Relaxed surfaces of ZrSiO4 (I41/amd)

Miller indices refer to the conventional cell with roughly a = 6.6 Å, c = 6.0 Å. A slab's termination, or an adsorbate's site, needn't be the most stable one. Unless it was free, the lattice is the bulk crystal's, which may come from another functional.

A (100) slab with CO added as an adsorbate (CO25Si6Zr6), relaxed in r2SCAN with the first 22 atoms held:
38
Lattice="5.9887 0 0 0 6.6236 0 0 0 24.0614" pbc="T T F"
O 0.495 1.656 6.306
O 5.494 4.968 6.306
O 4.13 0.467 7.342
O 4.13 2.845 7.342
O 1.859 3.778 7.342
O 1.859 6.157 7.342
Si 5.268 1.656 7.36
Si 0.721 4.968 7.36
Zr 2.178 1.656 7.518
Zr 3.811 4.968 7.518
O 0.251 1.656 8.708
O 5.738 4.968 8.708
O 2.639 1.656 9.564
O 3.35 4.968 9.564
O 4.789 0.431 10.781
Zr 0.705 1.656 10.781
Si 3.724 1.656 10.781
O 4.789 2.881 10.781
O 1.2 3.742 10.781
Si 2.265 4.968 10.781
Zr 5.283 4.968 10.781
O 1.2 6.193 10.781
O 2.644 1.656 11.999
O 3.348 4.968 11.999
O 5.724 4.968 12.848
O 0.25 1.656 12.861
Zr 2.196 1.656 14.032
Zr 3.826 4.968 14.067
Si 5.288 1.656 14.22
O 1.869 3.77 14.152
Si 0.748 4.968 14.157
O 1.869 6.166 14.153
O 4.148 0.467 14.257
O 4.148 2.845 14.258
O 0.525 1.656 15.269
O 5.58 4.968 15.266
C 3.314 4.956 16.586
O 3.281 4.943 17.708

A (100) slab with CO added as an adsorbate (CO25Si6Zr6), relaxed in r2SCAN with the first 22 atoms held:
38
Lattice="5.9887 0 0 0 6.6236 0 0 0 24.0614" pbc="T T F"
O 0.495 1.656 6.306
O 5.494 4.968 6.306
O 4.13 0.467 7.342
O 4.13 2.845 7.342
O 1.859 3.778 7.342
O 1.859 6.157 7.342
Si 5.268 1.656 7.36
Si 0.721 4.968 7.36
Zr 2.178 1.656 7.518
Zr 3.811 4.968 7.518
O 0.251 1.656 8.708
O 5.738 4.968 8.708
O 2.639 1.656 9.564
O 3.35 4.968 9.564
O 4.789 0.431 10.781
Zr 0.705 1.656 10.781
Si 3.724 1.656 10.781
O 4.789 2.881 10.781
O 1.2 3.742 10.781
Si 2.265 4.968 10.781
Zr 5.283 4.968 10.781
O 1.2 6.193 10.781
O 2.641 1.656 11.998
O 3.35 4.968 12
O 5.724 4.968 12.846
O 0.248 1.655 12.858
Zr 2.186 1.655 14.034
Zr 3.818 4.967 14.06
O 4.137 0.466 14.243
Si 5.277 1.655 14.213
O 4.137 2.844 14.243
O 1.862 3.772 14.172
Si 0.734 4.967 14.17
O 1.862 6.161 14.174
O 0.51 1.656 15.264
O 5.539 4.967 15.254
O 3.063 4.958 16.647
C 2.842 4.942 17.754
